Relaxed crystal structures

Pu2O2Te (I4/mmm), relaxed in r2SCAN:
{"group": "I4/mmm", "cell": {"a": 3.998, "c": 12.718}, "sites": [["Pu", "4e", 0, 0, 0.3445], ["O", "4d", 0, 0.5, 0.25], ["Te", "2a", 0, 0, 0]]}

Gd2SbO2 (I4/mmm), relaxed in r2SCAN:
{"group": "I4/mmm", "cell": {"a": 3.881, "c": 13.447}, "sites": [["Gd", "4e", 0, 0, 0.3357], ["Sb", "2a", 0, 0, 0], ["O", "4d", 0, 0.5, 0.25]]}
